Relaxed structures: Pm-3m ScRh3(100) on Fm-3m ThP(100)

5 cells of ScRh3(100) on 4 of ThP(100), with [02-1] along [011]; the film is strained by −4.8% and −4.8% in the plane and +5.5% along its normal. The learned potential PET-MAD placed the film on the substrate, for up to three pairs of terminations. DFT then relaxed up to 6 Å on each side of the interface, with the rest of the substrate held and the rest of the film rigid, and the same atoms of each slab alone.

The interface (16 P, 45 Rh, 15 Sc and 16 Th atoms), relaxed in r2SCAN+rVV10:
92
Lattice="8.2794 0 0 0 8.2794 0 0 0 34.56" pbc="T T F"
P 0.01 4.136 6.637
P 4.149 4.136 6.637
P 0.01 8.276 6.637
P 4.149 8.276 6.637
Th 2.078 2.066 6.843
Th 6.217 2.066 6.843
Th 2.078 6.206 6.843
Th 6.217 6.206 6.843
Th 0.003 0.001 9.63
Th 4.143 0.001 9.63
P 2.072 2.07 9.619
P 6.212 2.07 9.619
Th 0.003 4.141 9.63
Th 4.143 4.141 9.63
P 2.072 6.209 9.619
P 6.212 6.209 9.619
P 0.001 -0.001 12.526
P 4.141 -0.001 12.538
Th 2.067 2.063 12.545
Th 6.205 2.072 12.545
P 0.001 4.139 12.507
P 4.141 4.139 12.526
Th 2.077 6.205 12.545
Th 6.214 6.215 12.545
Th 4.14 4.137 15.424
Th 8.279 4.137 15.408
Th 0 8.277 15.424
P 2.066 2.059 15.469
P 6.2 2.07 15.468
P 2.078 6.204 15.469
P 6.212 6.216 15.469
Th 4.138 8.277 15.484
Rh 5.862 0.81 17.617
Rh 3.319 1.721 17.619
Rh 0.854 2.447 17.552
Rh 6.587 3.277 17.553
Rh 1.683 4.993 17.553
Rh 7.417 5.822 17.554
Rh 4.95 6.547 17.616
Rh 2.409 7.459 17.617
Rh 4.134 4.134 17.951
Rh 8.275 8.274 17.951
Rh 8.275 4.135 19.66
Sc 4.136 8.274 19.687
Rh 1.686 0.805 19.778
Sc 7.435 1.707 19.803
Rh 4.946 2.444 19.778
Sc 2.423 3.294 19.803
Sc 5.847 4.974 19.803
Rh 3.325 5.825 19.778
Sc 0.835 6.562 19.803
Rh 6.584 7.463 19.778
Rh 5.784 0.814 21.825
Rh 3.315 1.643 21.825
Rh 0.822 2.481 21.827
Rh 6.621 3.307 21.827
Rh 4.135 4.134 21.811
Rh 1.648 4.961 21.827
Rh 7.447 5.788 21.827
Rh 4.955 6.625 21.825
Rh 2.486 7.454 21.825
Rh 8.274 8.274 21.811
Rh 1.65 0.822 23.882
Sc 7.447 1.651 23.854
Rh 4.962 2.478 23.882
Sc 2.48 3.307 23.854
Rh 8.273 4.134 23.882
Sc 5.792 4.962 23.854
Rh 3.306 5.79 23.882
Sc 0.824 6.618 23.854
Rh 6.617 7.445 23.882
Sc 4.136 8.274 23.854
Rh 5.793 0.821 25.907
Rh 3.309 1.649 25.907
Rh 0.825 2.477 25.907
Rh 6.62 3.305 25.907
Rh 4.137 4.133 25.907
Rh 1.653 4.961 25.907
Rh 7.449 5.789 25.907
Rh 4.965 6.617 25.907
Rh 2.481 7.445 25.907
Rh 8.276 8.273 25.907
Rh 1.655 0.823 27.922
Rh 4.967 2.479 27.922
Rh 0 4.135 27.922
Rh 3.311 5.79 27.922
Rh 6.623 7.446 27.922
Sc 7.451 1.649 27.981
Sc 2.484 3.304 27.981
Sc 5.795 4.96 27.981
Sc 0.828 6.616 27.981
Sc 4.139 8.272 27.981

The strained slab of Pm-3m ScRh3(100) alone (45 Rh and 15 Sc atoms), relaxed in r2SCAN+rVV10:
60
Lattice="8.2794 0 0 0 8.2794 0 0 0 24" pbc="T T F"
Rh 5.785 0.819 6.875
Rh 3.301 1.648 6.875
Rh 0.817 2.475 6.875
Rh 6.613 3.304 6.875
Rh 4.129 4.131 6.875
Rh 1.645 4.959 6.875
Rh 7.441 5.787 6.875
Rh 4.957 6.615 6.875
Rh 2.473 7.443 6.875
Rh 8.269 8.271 6.875
Rh 1.645 0.82 8.897
Sc 7.441 1.648 8.867
Rh 4.957 2.476 8.897
Sc 2.473 3.304 8.867
Rh 8.269 4.131 8.897
Sc 5.785 4.959 8.867
Rh 3.301 5.787 8.897
Sc 0.817 6.615 8.867
Rh 6.613 7.443 8.897
Sc 4.129 8.271 8.867
Rh 5.785 0.82 10.916
Rh 3.301 1.648 10.916
Rh 0.817 2.476 10.916
Rh 6.613 3.304 10.916
Rh 4.129 4.131 10.916
Rh 1.645 4.959 10.916
Rh 7.441 5.787 10.916
Rh 4.957 6.615 10.916
Rh 2.473 7.443 10.916
Rh 8.268 8.271 10.916
Rh 1.644 0.82 12.985
Sc 7.441 1.648 12.957
Rh 4.955 2.475 12.985
Sc 2.474 3.304 12.957
Rh 8.267 4.131 12.985
Sc 5.785 4.96 12.957
Rh 3.3 5.787 12.985
Sc 0.818 6.616 12.957
Rh 6.611 7.443 12.985
Sc 4.13 8.272 12.957
Rh 5.787 0.819 15.01
Rh 3.302 1.647 15.01
Rh 0.819 2.475 15.01
Rh 6.614 3.303 15.01
Rh 4.131 4.131 15.01
Rh 1.647 4.958 15.01
Rh 7.443 5.787 15.01
Rh 4.958 6.614 15.01
Rh 2.475 7.442 15.01
Rh 8.27 8.27 15.01
Rh 1.649 0.82 17.025
Rh 4.961 2.476 17.025
Rh 8.273 4.132 17.025
Rh 3.305 5.788 17.025
Rh 6.617 7.444 17.025
Sc 7.445 1.646 17.084
Sc 2.477 3.302 17.084
Sc 5.789 4.958 17.084
Sc 0.822 6.614 17.084
Sc 4.133 8.27 17.084

The interface (16 P, 45 Rh, 15 Sc and 16 Th atoms), relaxed in r2SCAN+rVV10:
92
Lattice="8.2794 0 0 0 8.2794 0 0 0 34.56" pbc="T T F"
P 0.01 4.136 6.544
P 4.149 4.136 6.544
P 0.01 8.276 6.544
P 4.149 8.276 6.544
Th 2.078 2.066 6.75
Th 6.217 2.066 6.75
Th 2.078 6.206 6.75
Th 6.217 6.206 6.75
Th 0.003 0.001 9.537
Th 4.143 0.001 9.537
P 2.072 2.07 9.526
P 6.212 2.07 9.526
Th 0.003 4.141 9.537
Th 4.143 4.141 9.537
P 2.072 6.209 9.526
P 6.212 6.209 9.526
P 0 0.001 12.382
Th 2.075 2.073 12.433
Th 6.213 2.066 12.433
P 0 4.14 12.436
P 4.14 4.141 12.382
Th 2.067 6.215 12.433
Th 6.205 6.208 12.433
P 4.14 0.001 12.524
Th 8.278 0 15.19
Th 4.138 4.14 15.19
Th 8.278 4.14 15.238
P 2.074 2.09 15.444
P 6.228 2.064 15.445
P 2.049 6.216 15.444
P 6.202 6.19 15.444
Th 4.138 0.001 15.47
Rh 7.395 1.706 17.552
Rh 2.431 3.259 17.551
Rh 5.843 5.021 17.551
Rh 0.879 6.575 17.55
Rh 4.137 0.001 18.001
Sc 1.598 0.852 17.964
Sc 4.987 2.539 17.965
Sc 3.286 5.742 17.965
Sc 6.675 7.429 17.965
Sc 8.277 4.141 18.281
Rh 8.276 0.001 19.912
Rh 5.829 0.84 19.921
Rh 3.297 1.693 19.921
Rh 4.136 4.14 19.912
Rh 4.975 6.587 19.921
Rh 2.444 7.441 19.921
Rh 0.828 2.45 19.989
Rh 6.586 3.309 19.988
Rh 1.687 4.971 19.989
Rh 7.445 5.831 19.989
Rh 4.136 0.001 21.989
Sc 1.663 0.817 22.008
Rh 7.445 1.653 22.009
Sc 4.952 2.475 22.008
Rh 2.484 3.31 22.009
Sc 8.276 4.141 22.021
Rh 5.788 4.971 22.009
Sc 3.32 5.807 22.008
Rh 0.827 6.628 22.009
Sc 6.61 7.464 22.008
Rh 8.276 0.001 24.056
Rh 5.792 0.829 24.056
Rh 3.308 1.657 24.056
Rh 0.824 2.485 24.056
Rh 6.62 3.312 24.056
Rh 4.136 4.141 24.056
Rh 1.652 4.968 24.056
Rh 7.448 5.797 24.056
Rh 4.964 6.624 24.056
Rh 2.48 7.453 24.056
Rh 4.135 0.002 26.086
Sc 1.652 0.831 26.064
Rh 7.447 1.658 26.086
Sc 4.964 2.487 26.064
Rh 2.479 3.314 26.086
Sc 8.276 4.143 26.064
Rh 5.791 4.97 26.086
Sc 3.308 5.799 26.064
Rh 0.823 6.626 26.086
Sc 6.62 7.455 26.064
Rh 5.793 0.828 28.065
Rh 3.31 1.653 28.065
Rh 0.825 2.484 28.065
Rh 6.622 3.309 28.065
Rh 4.137 4.14 28.065
Rh 1.655 4.965 28.065
Rh 7.449 5.796 28.065
Rh 4.966 6.621 28.065
Rh 2.481 7.452 28.065
Rh 8.278 8.277 28.065

The strained slab of Pm-3m ScRh3(100) alone (45 Rh and 15 Sc atoms), relaxed in r2SCAN+rVV10:
60
Lattice="8.2794 0 0 0 8.2794 0 0 0 24" pbc="T T F"
Sc 1.651 0.828 6.749
Sc 4.963 2.484 6.749
Sc 8.274 4.14 6.749
Sc 3.307 5.796 6.749
Sc 6.619 7.452 6.749
Rh 4.135 0 6.993
Rh 7.447 1.656 6.993
Rh 2.479 3.312 6.993
Rh 5.791 4.968 6.993
Rh 0.823 6.624 6.993
Rh 8.275 0 8.964
Rh 5.791 0.828 8.964
Rh 3.307 1.656 8.964
Rh 0.823 2.484 8.964
Rh 6.619 3.312 8.964
Rh 4.135 4.14 8.964
Rh 1.651 4.968 8.964
Rh 7.446 5.796 8.964
Rh 4.963 6.624 8.964
Rh 2.479 7.452 8.964
Rh 4.135 0 11.038
Sc 1.651 0.828 11
Rh 7.446 1.656 11.038
Sc 4.962 2.484 11
Rh 2.479 3.312 11.038
Sc 8.274 4.14 11
Rh 5.79 4.968 11.038
Sc 3.307 5.796 11
Rh 0.823 6.624 11.038
Sc 6.618 7.452 11
Rh 8.274 0 13.075
Rh 5.79 0.829 13.075
Rh 3.306 1.656 13.075
Rh 0.823 2.485 13.075
Rh 6.618 3.312 13.075
Rh 4.134 4.14 13.075
Rh 1.65 4.968 13.075
Rh 7.446 5.796 13.075
Rh 4.962 6.624 13.075
Rh 2.478 7.452 13.075
Rh 4.133 0.002 15.105
Sc 1.65 0.831 15.084
Rh 7.445 1.658 15.105
Sc 4.962 2.486 15.084
Rh 2.477 3.314 15.105
Sc 8.274 4.142 15.084
Rh 5.789 4.97 15.105
Sc 3.306 5.798 15.084
Rh 0.821 6.625 15.105
Sc 6.618 7.454 15.084
Rh 5.791 0.828 17.084
Rh 3.309 1.653 17.084
Rh 0.824 2.483 17.084
Rh 6.62 3.309 17.084
Rh 4.135 4.139 17.084
Rh 1.653 4.965 17.084
Rh 7.447 5.795 17.084
Rh 4.965 6.621 17.084
Rh 2.479 7.451 17.084
Rh 8.276 8.277 17.084
